Relaxed structures from a DFT study of these cases:
- interstitial F in IrO2 (P42/mnm)
- a neutral Ir vacancy in IrO2 (P42/mnm)
- F trapped at a vacancy of Ir in IrO2 (P42/mnm)
- a neutral O vacancy in IrO2 (P42/mnm)
- F trapped at a vacancy of O in IrO2 (P42/mnm)
- F migration by the interstitial mechanism in IrO2 (P42/mnm)

They can include metastable forms, forms that only their symmetry keeps from distorting, and reference structures, such as a clean host or a free molecule. Many lattices were held, and may come from another functional. Learned potentials proposed many of the starting structures, and made any amorphous part.

A supercell (48 Ir and 95 O atoms), relaxed in r2SCAN:
143
Lattice="9.0115 9.0115 0 -9.0115 9.0115 0 0 9.0115 9.5318" pbc="T T T"
Ir 0.127 0.127 0.001
O -1.399 3.123 0
O 3.098 3.1 0
Ir -0.013 4.51 0
Ir 4.506 4.507 0
O -3.119 5.893 0
O 1.387 5.896 0
O 5.902 5.903 0
O -5.888 7.613 0
O -1.394 7.619 0
O 3.115 7.624 0
O 7.653 7.653 -0.001
Ir -4.502 8.999 0
Ir -0.003 9.01 0
Ir 4.508 9.014 0
O -3.116 10.399 0
O 1.389 10.401 0
O 5.902 10.402 0
O -1.39 12.128 0
O 3.109 12.121 0
Ir 0.002 13.52 0
Ir 4.501 13.513 0
O 1.391 14.913 0
Ir -6.798 11.226 1.499
O 0.841 3.616 1.56
O -0.864 5.372 1.591
O 3.639 5.368 1.587
Ir -2.256 6.756 1.591
Ir 2.252 6.759 1.588
O -3.641 8.148 1.591
O 0.86 8.149 1.59
O 5.374 8.155 1.589
O -5.395 9.853 1.56
O -0.863 9.873 1.59
O 3.642 9.874 1.591
O 8.198 9.922 1.58
Ir -2.253 11.264 1.588
Ir 2.248 11.261 1.594
Ir 6.762 11.263 1.588
O 5.358 12.643 1.591
O -3.645 12.651 1.587
O 0.86 12.654 1.59
O -0.857 14.386 1.589
O 3.632 14.37 1.592
Ir -2.24 15.784 1.584
Ir 2.251 15.774 1.588
O 0.91 17.209 1.58
O 1.388 19.41 3.146
Ir 0 4.499 3.17
O 1.39 5.893 3.173
O -1.394 7.619 3.181
O 3.113 7.621 3.177
Ir -4.513 9.013 3.17
Ir -0.003 9.01 3.181
Ir 4.504 9.012 3.18
O -3.119 10.401 3.173
O 1.388 10.4 3.187
O 5.902 10.396 3.178
O -5.905 12.118 3.167
O -1.392 12.126 3.177
O 3.107 12.12 3.189
O 7.614 12.129 3.178
Ir -4.514 13.509 3.171
Ir 0 13.516 3.18
Ir 4.498 13.51 3.182
O -3.117 14.906 3.171
O 1.384 14.914 3.178
O 5.891 14.903 3.179
O -1.386 16.637 3.174
O 3.117 16.626 3.178
Ir 0.006 18.029 3.167
Ir -6.764 11.259 4.744
O -0.86 5.366 4.762
Ir 2.251 6.757 4.764
O 0.859 8.148 4.772
O -3.647 8.151 4.762
O -5.373 9.872 4.758
O -0.864 9.872 4.771
O 3.638 9.872 4.774
Ir -2.256 11.264 4.764
Ir 2.247 11.259 4.787
Ir 6.756 11.263 4.767
O -8.152 12.65 4.757
O -3.649 12.651 4.76
O 0.859 12.65 4.774
O 5.362 12.65 4.771
O -5.373 14.375 4.76
O -0.86 14.378 4.77
O 3.639 14.375 4.771
Ir -2.256 15.768 4.763
Ir 2.251 15.768 4.767
Ir 6.756 15.768 4.768
O -3.647 17.163 4.77
O 0.859 17.159 4.76
O -0.864 18.883 4.76
O -5.905 12.119 6.343
Ir -4.513 13.511 6.349
O 1.388 19.411 6.344
O -1.387 7.626 6.357
Ir 0.006 9.018 6.364
O -3.11 10.396 6.353
O 1.388 10.4 6.384
O -1.398 12.13 6.354
O 3.105 12.119 6.365
Ir 0 13.511 6.361
Ir 4.497 13.509 6.36
O -7.627 14.913 6.353
O -3.12 14.903 6.352
O 1.39 14.905 6.358
O 5.894 14.906 6.361
O -5.895 16.626 6.354
O -1.394 16.63 6.351
O 3.113 16.633 6.354
Ir -4.513 18.024 6.361
Ir -0.003 18.021 6.35
Ir 4.504 18.024 6.351
O -3.119 19.413 6.358
O -1.392 21.137 6.354
Ir 0 22.528 6.351
Ir -2.249 11.263 7.943
O -3.654 12.644 7.94
O -5.38 14.37 7.94
O -0.864 14.383 7.941
O 3.639 14.379 7.945
Ir -6.76 15.774 7.944
Ir -2.256 15.768 7.94
Ir 2.252 15.771 7.944
Ir 6.772 15.784 7.947
O -3.641 17.159 7.94
O 0.86 17.16 7.942
O 5.374 17.167 7.942
O -0.863 18.885 7.942
O 3.643 18.885 7.941
Ir -2.253 20.275 7.944
Ir 2.249 20.272 7.938
O -3.646 21.663 7.944
O 0.861 21.665 7.941
O -0.857 23.398 7.942
O -0.813 9.923 7.952
Ir 2.214 11.226 8.032
O 0.84 12.629 7.971
O -8.101 17.209 7.952
O -5.396 18.864 7.971

A supercell (1 F, 48 Ir and 95 O atoms), relaxed in r2SCAN:
144
Lattice="9.0115 9.0115 0 -9.0115 9.0115 0 0 9.0115 9.5318" pbc="T T T"
F 1.366 1.372 -0.001
O -1.383 3.106 0
O 3.119 3.121 0
Ir -4.506 4.506 0
Ir 0.003 4.505 0
Ir 4.505 4.506 0
O -3.115 5.897 0
O 1.391 5.897 0
O 5.889 5.888 -0.001
O -5.907 7.63 0
O -1.391 7.622 0
O 3.112 7.622 0
O 7.578 7.58 -0.001
Ir 8.927 8.927 -0.001
Ir -4.508 9.015 -0.001
Ir -0.001 9.012 0
Ir 4.503 9.009 0
O -3.115 10.402 -0.001
O 1.39 10.401 0
O 5.892 10.401 0
O -1.392 12.125 0
O 3.116 12.129 0
Ir -0.003 13.515 0
O 1.39 14.903 0
O 0.867 3.647 1.597
O -0.862 5.367 1.587
O 3.645 5.371 1.589
Ir -2.252 6.76 1.587
Ir 2.251 6.759 1.589
O -3.646 8.15 1.587
O 0.861 8.149 1.588
O 5.361 8.144 1.59
O -5.365 9.879 1.597
O -0.862 9.874 1.588
O 3.643 9.874 1.587
O 8.13 9.856 1.585
Ir -6.725 11.299 1.633
Ir -2.253 11.263 1.589
Ir 2.254 11.266 1.585
Ir 6.756 11.262 1.588
O -3.642 12.656 1.589
O 0.861 12.655 1.587
O 5.372 12.659 1.587
O -0.867 14.374 1.59
O 3.647 14.384 1.587
Ir -2.267 15.757 1.597
Ir 2.251 15.768 1.588
O 0.843 17.142 1.585
Ir -0.001 4.507 3.178
O 1.389 5.898 3.179
O -1.39 7.624 3.176
O 3.113 7.622 3.178
Ir -4.505 9.011 3.178
Ir 0.001 9.013 3.177
Ir 4.504 9.011 3.177
O -3.114 10.401 3.179
O 1.392 10.403 3.172
O 5.892 10.404 3.177
O -5.887 12.136 3.197
O -1.391 12.126 3.178
O 3.118 12.13 3.17
O 7.623 12.124 3.175
Ir -4.499 13.525 3.178
Ir -0.001 13.516 3.177
Ir 4.508 13.52 3.175
O -3.115 14.908 3.186
O 1.393 14.904 3.177
O 5.898 14.91 3.174
O -1.394 16.631 3.178
O 3.11 16.636 3.175
Ir -0.001 18.023 3.176
O 1.397 19.419 3.19
O -0.863 5.369 4.766
Ir -2.252 6.761 4.761
Ir 2.252 6.76 4.767
O -3.644 8.149 4.766
O 0.863 8.151 4.766
O -5.367 9.875 4.769
O -0.86 9.876 4.766
O 3.644 9.874 4.762
Ir -2.253 11.264 4.767
Ir 2.253 11.265 4.752
Ir 6.759 11.264 4.764
O -8.15 12.656 4.769
O -3.64 12.658 4.768
O 0.862 12.656 4.762
O 5.372 12.658 4.763
O -5.365 14.384 4.768
O -0.863 14.38 4.765
O 3.646 14.384 4.763
Ir -2.252 15.772 4.77
Ir 2.252 15.771 4.764
O -3.644 17.16 4.765
O 0.863 17.162 4.765
O -0.861 18.887 4.765
Ir 2.253 20.276 4.779
O 1.397 10.408 6.342
O 3.125 12.136 6.335
O 5.897 14.908 6.345
O -1.394 7.619 6.353
Ir -0.001 9.011 6.355
O -3.119 10.404 6.355
O -5.894 12.131 6.362
O -1.388 12.124 6.356
Ir -4.503 13.52 6.356
Ir -0.001 13.518 6.353
Ir 4.513 13.525 6.353
O -7.619 14.904 6.354
O -3.113 14.91 6.357
O 1.39 14.909 6.353
O -5.901 16.636 6.356
O -1.39 16.635 6.355
O 3.113 16.633 6.354
Ir -4.505 18.022 6.353
Ir 0.001 18.025 6.354
Ir 4.504 18.022 6.355
O -3.114 19.413 6.353
O 1.391 19.415 6.359
O -1.391 21.137 6.353
Ir -0.001 22.528 6.354
O -0.88 9.857 7.946
Ir -2.255 11.263 7.943
Ir 2.286 11.299 7.898
O -3.64 12.659 7.944
O 0.866 12.658 7.934
O -5.364 14.384 7.944
O -0.862 14.379 7.944
O 3.645 14.382 7.943
Ir -6.761 15.768 7.943
Ir -2.252 15.771 7.944
Ir 2.251 15.771 7.942
Ir 6.745 15.756 7.934
O -8.168 17.142 7.946
O -3.646 17.161 7.944
O 0.861 17.161 7.943
O 5.361 17.155 7.941
O -5.365 18.89 7.934
O -0.862 18.885 7.943
O 3.643 18.886 7.944
Ir -2.253 20.275 7.942
Ir 2.253 20.277 7.946
O -3.642 21.668 7.942
O 0.861 21.666 7.944
O -0.867 23.385 7.941
